Relaxed surfaces of Sr2Th4H13 (Pmmm)

Miller indices refer to the conventional cell with roughly a = 3.8 Å, b = 11.7 Å, c = 5.7 Å. A slab's termination, or an adsorbate's site, needn't be the most stable one. Unless it was free, the lattice is the bulk crystal's, which may come from another functional.

A (101) slab (52 H, 8 Sr and 16 Th atoms), relaxed in r2SCAN with the first 31 atoms held:
76
Lattice="6.8471 0 0 0 11.6697 0 0 0 27.5894" pbc="T T F"
H 0.155 0 11.838
H 3.471 2.039 11.764
H 0.053 3.795 11.768
H 0.053 7.875 11.768
H 3.471 9.631 11.764
H 3.638 5.835 11.878
Sr 4.68 0 12.587
Th 1.256 1.921 12.587
Th 4.68 3.872 12.587
Sr 1.256 5.835 12.587
Th 4.68 7.798 12.587
Th 1.256 9.749 12.587
H 2.357 0 13.336
H 5.722 5.835 13.296
H 5.889 2.039 13.41
H 2.46 3.795 13.406
H 2.46 7.875 13.406
H 5.889 9.631 13.41
H 0.173 0 14.179
H 1.303 2.039 14.949
H 1.303 9.631 14.949
H 4.835 0 15.022
H 4.732 3.795 14.953
H 4.732 7.875 14.953
H 1.47 5.835 15.063
Sr 2.512 0 15.772
Th 5.936 1.921 15.772
Th 2.512 3.872 15.772
Sr 5.936 5.835 15.772
Th 2.512 7.798 15.772
Th 5.936 9.749 15.772
H 4.359 0 8.221
H 5.597 2.173 8.602
H 2.213 3.696 8.598
H 5.922 5.835 8.594
H 2.213 7.974 8.598
H 5.597 9.497 8.602
H 2.226 0 8.654
Sr 6.734 0 9.266
Sr 3.484 5.835 9.359
Th 3.435 1.833 9.465
Th 0.024 3.863 9.518
Th 0.024 7.807 9.518
Th 3.435 9.837 9.465
H 1.141 5.835 10.068
H 1.18 1.974 10.208
H 4.625 3.788 10.2
H 4.625 7.882 10.2
H 1.18 9.696 10.208
H 4.556 0 10.288
H 2.38 0 10.975
H 3.552 5.835 16.539
H 0.166 0 16.589
H 3.725 2.016 16.596
H 0.295 3.797 16.61
H 0.295 7.873 16.61
H 3.725 9.654 16.596
H 4.765 0 17.551
H 6.026 2.001 18.141
H 6.026 9.668 18.141
H 2.596 3.84 18.158
H 2.596 7.829 18.158
H 2.621 0 18.331
H 6.107 5.835 18.303
Th 3.792 1.956 18.85
Th 3.792 9.714 18.85
Th 0.368 3.854 18.868
Th 0.368 7.816 18.868
Sr 3.738 5.835 19.036
Sr 0.317 0 19.064
H 1.619 2.07 19.756
H 5.022 3.746 19.751
H 1.29 5.835 19.78
H 5.022 7.924 19.751
H 1.619 9.6 19.756
H 4.683 0 19.905

A (101) slab (52 H, 8 Sr and 16 Th atoms), relaxed in r2SCAN with the first 25 atoms held:
76
Lattice="6.8471 0 0 0 11.6697 0 0 0 28.3627" pbc="T T F"
H 5.722 5.835 12.527
H 2.357 0 12.567
H 5.889 2.039 12.64
H 2.46 3.795 12.636
H 2.46 7.875 12.636
H 5.889 9.631 12.64
H 0.173 0 13.41
H 1.303 2.039 14.179
H 4.732 3.795 14.183
H 4.732 7.875 14.183
H 1.303 9.631 14.179
H 4.835 0 14.253
H 1.47 5.835 14.293
Sr 2.512 0 15.002
Th 5.936 1.921 15.002
Th 2.512 3.872 15.002
Sr 5.936 5.835 15.002
Th 2.512 7.798 15.002
Th 5.936 9.749 15.002
H 3.554 5.835 15.711
H 0.19 0 15.752
H 3.721 2.039 15.825
H 0.292 3.795 15.821
H 0.292 7.875 15.821
H 3.721 9.631 15.825
H 2.504 0.03 7.832
H 5.579 2.103 7.806
H 2.154 3.731 7.802
H 5.925 5.812 7.858
Sr 3.46 5.825 8.492
Sr 0.024 11.665 8.465
Th 3.438 2.009 8.727
Th 6.839 3.85 8.725
Th 6.821 7.788 8.781
Th 3.367 9.736 8.856
H 4.54 0.048 9.272
H 1.079 5.805 9.297
H 1.201 1.983 9.48
H 4.614 3.866 9.46
H 4.556 7.822 9.481
H 1.08 9.659 9.457
H 2.378 11.351 10.198
H 0.186 0.024 10.992
H 3.46 2.013 10.986
H 0.056 3.801 10.991
H 3.643 5.822 11.043
H 0.054 7.87 11.042
H 3.491 9.616 11.109
Sr 4.714 0.002 11.792
Th 1.247 1.934 11.84
Th 4.68 3.888 11.829
Sr 1.287 5.833 11.799
Th 4.677 7.768 11.827
Th 1.245 9.766 11.807
H 4.823 0.266 16.536
H 2.56 7.929 17.262
H 5.997 9.661 17.255
H 2.681 11.579 17.34
H 5.999 1.984 17.394
H 2.542 3.777 17.392
H 6.065 5.866 17.551
Th 3.745 1.8 18.099
Th 0.285 3.867 18.059
Th 0.358 7.872 18.156
Sr 3.651 5.876 18.252
Th 3.808 9.71 18.273
Sr 0.414 11.663 18.369
H 1.589 9.697 18.546
H 4.917 0.022 18.83
H 4.993 7.781 18.753
H 1.569 2.172 18.978
H 4.926 3.701 18.973
H 1.218 5.798 18.97
H 2.56 8.012 19.368
H 6.038 9.573 19.373
H 2.843 11.655 19.429

A (010) slab (13 H, 2 Sr and 4 Th atoms), relaxed in r2SCAN with the first 6 atoms held:
19
Lattice="3.8523 0 0 0 5.6606 0 0 0 25.3689" pbc="T T F"
H 1.926 1.375 11.605
H 1.926 4.286 11.605
Th 0 0 11.682
H 0 1.26 13.645
Sr 1.926 2.83 13.645
H 0 4.4 13.645
H 1.926 1.421 7.781
H 1.926 4.24 7.781
Sr 0 0 7.864
H 0 2.83 8.288
Th 1.926 2.83 9.596
H 0 1.417 9.878
H 0 4.243 9.878
Th 0 0 15.664
H 1.926 1.388 15.67
H 1.926 4.272 15.67
Th 1.926 2.83 17.387
H 0 1.531 17.486
H 0 4.129 17.486

A (031) slab (52 H, 8 Sr and 16 Th atoms), relaxed in r2SCAN with the first 31 atoms held:
76
Lattice="3.8523 0 0 0 20.605 0 0 0 27.7299" pbc="T T F"
Th 0 2.193 11.92
Sr 1.926 5.637 11.905
Th 0 9.081 11.89
Th 1.926 12.519 11.885
Sr 0 15.94 11.905
Th 1.926 19.36 11.925
H 1.926 10.258 12.605
H 0 20.554 12.602
H 1.926 3.282 12.762
H 0 6.931 12.794
H 0 13.58 12.757
H 1.926 17.175 12.754
H 0 18.272 13.508
H 0 9.009 14.222
H 0 2.36 14.259
H 1.926 12.657 14.254
H 1.926 19.37 14.262
H 1.926 5.682 14.411
H 0 15.99 14.414
Sr 0 0 15.111
Th 1.926 3.421 15.131
Th 0 6.858 15.126
Sr 1.926 10.302 15.111
Th 0 13.747 15.096
Th 1.926 17.184 15.091
H 0 4.615 15.808
H 1.926 14.923 15.811
H 1.926 1.235 15.96
H 1.926 7.947 15.968
H 0 11.596 16
H 0 18.245 15.963
H 1.926 9.897 7.74
H 1.926 3.384 7.846
H 0 13.723 7.776
H 0 20.198 7.792
H 0 6.725 7.926
H 1.926 17.005 7.967
Sr 0 11.227 8.628
Sr 1.926 0.95 8.678
Th 0 4.473 8.734
Th 1.926 7.794 8.779
Th 1.926 14.746 8.793
Th 0 18.092 8.812
H 1.926 5.568 9.449
H 0 15.889 9.414
H 0 2.272 9.529
H 0 8.913 9.501
H 1.926 12.507 9.465
H 1.926 19.217 9.544
H 0 13.703 10.172
H 0 4.356 10.972
H 1.926 7.965 11.042
H 1.926 14.72 11.029
H 0 18.275 11.047
H 0 11.339 11.142
H 1.926 1.019 11.167
H 0 2.269 16.779
H 0 7.043 17.384
H 1.926 3.433 17.528
H 0 13.712 17.473
H 1.926 17.336 17.47
H 0 0.064 17.587
H 1.926 10.319 17.599
Th 1.926 1.204 18.208
Th 0 11.488 18.218
Th 0 18.465 18.195
Sr 1.926 14.999 18.333
Sr 0 4.745 18.394
Th 1.926 8.053 18.355
H 0 9.332 18.945
H 1.926 19.552 19.038
H 1.926 5.901 19.109
H 1.926 12.565 19.136
H 0 2.23 19.208
H 0 16.367 19.223
H 0 7.258 19.464

A (021) slab (39 H, 6 Sr and 12 Th atoms), relaxed in r2SCAN with the first 20 atoms held:
57
Lattice="3.8523 0 0 0 16.2589 0 0 0 28.5488" pbc="T T F"
Sr 0 0 12.243
H 0 13.777 12.613
H 1.926 5.708 12.677
Th 1.926 3.349 12.937
H 0 9.007 13.148
H 1.926 1.043 13.318
Th 0 6.721 13.61
H 0 4.387 13.836
H 1.926 12.578 13.899
H 0 1.971 14.274
Sr 1.926 10.1 14.274
H 1.926 7.623 14.65
H 0 15.814 14.712
Th 0 13.48 14.939
H 1.926 2.898 15.23
H 0 11.193 15.401
Th 1.926 0.592 15.612
H 0 6.423 15.936
H 1.926 14.492 15.872
Sr 0 3.942 16.306
H 0 14.961 7.824
Sr 0 12.426 8.175
H 1.926 1.844 8.563
Th 1.926 15.73 8.937
H 0 4.971 9.062
H 1.926 13.422 9.213
Th 0 2.715 9.638
H 0 0.427 9.818
H 1.926 8.618 10.024
Sr 1.926 6.141 10.191
H 0 14.246 10.211
H 1.926 3.673 10.576
H 0 11.884 10.601
Th 0 9.574 10.938
H 1.926 15.238 11.127
H 0 7.253 11.293
Th 1.926 12.906 11.529
H 1.926 10.574 11.841
H 0 2.458 11.866
H 0 1.476 16.691
H 1.926 9.643 16.715
Th 1.926 7.337 17.024
H 0 12.946 17.257
H 1.926 4.992 17.37
Th 0 10.633 17.572
H 0 8.338 17.912
H 1.926 0.229 17.963
Sr 1.926 14.031 18.349
H 0 5.55 18.486
H 1.926 11.501 18.664
H 0 3.424 18.806
Th 0 1.162 18.905
H 1.926 6.726 19.181
H 0 15.168 19.482
Th 1.926 4.547 19.559
H 1.926 2.089 19.955
H 0 4.764 20.817

A (101) slab (104 H, 16 Sr and 32 Th atoms), relaxed in r2SCAN:
152
Lattice="11.6697 0 0 0 13.6941 0 0 0 28.359" pbc="T T F"
H 0 2.447 8.233
H 0 11.204 8.468
H 5.835 0.935 8.581
H 2.159 1.235 8.608
H 9.511 1.235 8.608
H 0 4.588 8.601
H 3.675 4.654 8.588
H 7.995 4.654 8.588
H 5.835 7.777 8.601
H 2.075 8.118 8.622
H 9.595 8.118 8.622
H 3.752 11.503 8.619
H 7.917 11.503 8.619
Sr 0 0.057 9.228
Sr 5.835 3.383 9.327
Sr 5.835 10.215 9.328
Sr 0 6.862 9.366
Th 1.831 3.387 9.458
Th 9.839 3.387 9.458
Th 3.854 6.847 9.507
Th 7.816 6.847 9.507
Th 1.947 10.303 9.53
Th 9.722 10.303 9.53
Th 3.869 13.689 9.517
Th 7.801 13.689 9.517
H 5.835 5.733 10.048
H 0 9.144 10.062
H 5.835 12.565 10.079
H 3.795 2.237 10.198
H 7.875 2.237 10.198
H 1.997 5.648 10.21
H 9.673 5.648 10.21
H 3.84 9.084 10.213
H 7.829 9.084 10.213
H 1.983 12.54 10.219
H 9.687 12.54 10.219
H 0 2.254 10.309
H 0 11.245 10.801
H 0 4.482 10.905
H 2.016 3.369 11.738
H 9.653 3.369 11.738
H 5.835 3.211 11.8
H 0 6.67 11.815
H 3.815 6.796 11.76
H 7.855 6.796 11.76
H 5.835 10.053 11.819
H 2.022 10.233 11.783
H 9.648 10.233 11.783
H 0 13.51 11.755
H 3.806 13.65 11.772
H 7.864 13.65 11.772
Sr 0 2.129 12.641
Th 3.893 2.184 12.594
Th 7.777 2.184 12.594
Th 1.937 5.583 12.581
Sr 5.835 5.566 12.581
Th 9.733 5.583 12.581
Sr 0 8.991 12.601
Th 3.892 9.017 12.605
Th 7.778 9.017 12.605
Sr 5.835 12.416 12.592
Th 1.924 12.459 12.6
Th 9.745 12.459 12.6
H 5.835 1.125 13.306
H 0 4.503 13.282
H 5.835 7.96 13.308
H 0 11.337 13.287
H 2.058 0.97 13.422
H 9.611 0.97 13.422
H 3.799 4.395 13.409
H 7.871 4.395 13.409
H 2.05 7.8 13.408
H 9.62 7.8 13.408
H 3.788 11.245 13.404
H 7.882 11.245 13.404
H 0 13.494 14.111
H 0 6.702 14.248
H 2.058 5.532 14.937
H 9.611 5.532 14.937
H 3.799 2.107 14.95
H 7.871 2.107 14.95
H 3.788 8.951 14.955
H 7.882 8.951 14.955
H 2.05 12.396 14.951
H 9.62 12.396 14.951
H 0 1.999 15.077
H 5.835 5.377 15.053
H 0 8.86 15.072
H 5.835 12.236 15.051
Sr 0 4.373 15.718
Th 1.937 0.919 15.778
Sr 5.835 0.936 15.778
Th 9.733 0.919 15.778
Th 3.893 4.319 15.765
Th 7.777 4.319 15.765
Th 1.924 7.737 15.759
Th 9.745 7.737 15.759
Sr 5.835 7.78 15.767
Sr 0 11.205 15.758
Th 3.892 11.179 15.754
Th 7.778 11.179 15.754
H 5.835 10.143 16.54
H 0 13.527 16.544
H 2.016 3.133 16.621
H 9.653 3.133 16.621
H 5.835 3.291 16.559
H 3.806 6.546 16.587
H 7.864 6.546 16.587
H 0 6.686 16.604
H 2.022 9.963 16.576
H 9.648 9.963 16.576
H 3.815 13.4 16.598
H 7.855 13.4 16.598
H 0 2.02 17.454
H 0 8.952 17.558
H 1.997 0.854 18.149
H 9.673 0.854 18.149
H 0 4.248 18.05
H 1.983 7.656 18.14
H 9.687 7.656 18.14
H 3.84 11.112 18.146
H 7.829 11.112 18.146
H 3.795 4.265 18.161
H 7.875 4.265 18.161
H 5.835 0.769 18.311
H 5.835 7.631 18.28
H 0 11.052 18.297
Th 3.869 6.507 18.842
Th 7.801 6.507 18.842
Th 1.947 9.893 18.829
Th 9.722 9.893 18.829
Th 1.831 3.115 18.901
Th 9.839 3.115 18.901
Th 3.854 13.35 18.852
Th 7.816 13.35 18.852
Sr 5.835 3.119 19.032
Sr 5.835 9.981 19.031
Sr 0 13.334 18.992
Sr 0 6.445 19.131
H 3.752 8.694 19.74
H 7.917 8.694 19.74
H 2.075 12.078 19.737
H 9.595 12.078 19.737
H 3.675 1.848 19.771
H 7.995 1.848 19.771
H 0 1.914 19.758
H 2.159 5.267 19.751
H 9.511 5.267 19.751
H 5.835 5.567 19.778
H 5.835 12.419 19.758
H 0 8.992 19.891
H 0 4.055 20.125

A (031) slab (104 H, 16 Sr and 32 Th atoms), relaxed in r2SCAN:
152
Lattice="7.7045 0 0 0 20.605 0 0 0 28.4436" pbc="T T F"
H 0 18.01 8.29
H 0 2.457 8.51
H 3.852 2.471 8.524
H 0 8.911 8.489
H 3.852 8.92 8.484
H 2.049 19.291 8.497
H 5.656 19.291 8.497
H 1.935 12.737 8.583
H 5.769 12.737 8.583
H 1.917 5.724 8.7
H 5.788 5.724 8.7
H 0 15.917 8.745
H 3.852 16.096 8.654
Sr 0 20.478 9.24
Sr 3.852 0.006 9.381
Sr 1.924 10.291 9.363
Sr 5.781 10.291 9.363
Th 1.861 17.175 9.437
Th 5.843 17.175 9.437
Th 1.917 3.479 9.541
Th 5.788 3.479 9.541
Th 0 6.82 9.549
Th 3.852 6.81 9.507
Th 0 13.779 9.511
Th 3.852 13.843 9.479
H 1.885 1.229 10.171
H 5.82 1.229 10.171
H 0 4.628 10.189
H 3.852 4.614 10.175
H 1.937 7.954 10.232
H 5.768 7.954 10.232
H 0 11.562 10.246
H 3.852 11.623 10.233
H 1.909 14.942 10.173
H 5.796 14.942 10.173
H 3.852 18.236 10.192
H 0 18.256 10.363
H 3.852 2.362 10.936
H 0 2.454 10.915
H 3.852 6.991 11.715
H 0 13.688 11.742
H 3.852 13.717 11.707
H 1.908 17.31 11.726
H 5.797 17.31 11.726
H 0 0.054 11.818
H 1.931 3.45 11.777
H 5.774 3.45 11.777
H 0 7.006 11.804
H 1.937 10.369 11.847
H 5.767 10.369 11.847
H 3.852 0.044 11.851
Th 1.926 1.221 12.579
Th 5.778 1.221 12.579
Th 1.966 8.119 12.607
Th 5.739 8.119 12.607
Th 0 11.506 12.625
Th 3.852 11.548 12.61
Th 0 18.426 12.621
Th 3.852 18.409 12.585
Sr 0 4.66 12.704
Sr 3.852 4.678 12.687
Sr 1.928 14.974 12.665
Sr 5.776 14.974 12.665
H 0 9.246 13.295
H 3.852 9.346 13.266
H 1.935 19.59 13.295
H 5.77 19.59 13.295
H 0 2.275 13.47
H 3.852 2.29 13.465
H 1.929 5.944 13.498
H 5.776 5.944 13.498
H 1.92 12.609 13.501
H 5.785 12.609 13.501
H 0 16.273 13.528
H 3.852 16.268 13.493
H 3.852 7.205 13.938
H 0 6.791 14.505
H 1.932 1.386 14.943
H 5.772 1.386 14.943
H 1.924 8.052 14.945
H 5.781 8.052 14.945
H 3.852 18.327 14.915
H 0 11.706 14.979
H 3.852 11.721 14.974
H 0 18.332 14.95
H 3.852 4.75 15.149
H 1.918 15.011 15.149
H 5.787 15.011 15.149
H 0 4.65 15.178
Sr 3.852 9.336 15.739
Th 0 2.448 15.834
Th 3.852 2.49 15.819
Th 1.887 5.877 15.836
Th 5.818 5.877 15.836
Sr 0 9.318 15.757
Th 3.852 16.174 15.822
Sr 1.924 19.627 15.778
Sr 5.781 19.627 15.778
Th 1.926 12.775 15.865
Th 5.779 12.775 15.865
Th 0 16.192 15.859
H 1.915 3.627 16.597
H 5.79 3.627 16.597
H 3.852 6.989 16.639
H 3.852 13.942 16.626
H 0 13.952 16.593
H 0 0.279 16.736
H 3.852 0.308 16.701
H 0 7.005 16.729
H 1.921 10.546 16.667
H 5.783 10.546 16.667
H 1.944 17.291 16.718
H 5.76 17.291 16.718
H 3.852 11.542 17.529
H 0 11.634 17.507
H 3.852 16.345 18.081
H 0 2.373 18.211
H 3.852 2.434 18.198
H 1.916 6.041 18.211
H 5.789 6.041 18.211
H 0 9.382 18.268
H 3.852 9.368 18.254
H 1.968 12.767 18.273
H 5.737 12.767 18.273
H 0 16.365 18.252
H 1.944 19.658 18.271
H 5.761 19.658 18.271
Th 3.852 0.217 18.933
Th 0 7.186 18.936
Th 3.852 7.175 18.895
Th 1.936 10.517 18.903
Th 5.769 10.517 18.903
Th 0 0.152 18.965
Th 1.991 17.426 19.007
Th 5.714 17.426 19.007
Sr 1.929 3.705 19.081
Sr 5.776 3.705 19.081
Sr 0 13.99 19.062
Sr 3.852 14.123 19.204
H 1.936 8.271 19.743
H 5.769 8.271 19.743
H 3.852 18.684 19.698
H 0 18.504 19.79
H 1.917 1.259 19.861
H 5.788 1.259 19.861
H 0 11.525 19.92
H 3.852 11.539 19.934
H 1.804 15.31 19.947
H 5.901 15.31 19.947
H 0 5.075 19.96
H 3.852 5.085 19.955
H 3.852 16.591 20.154
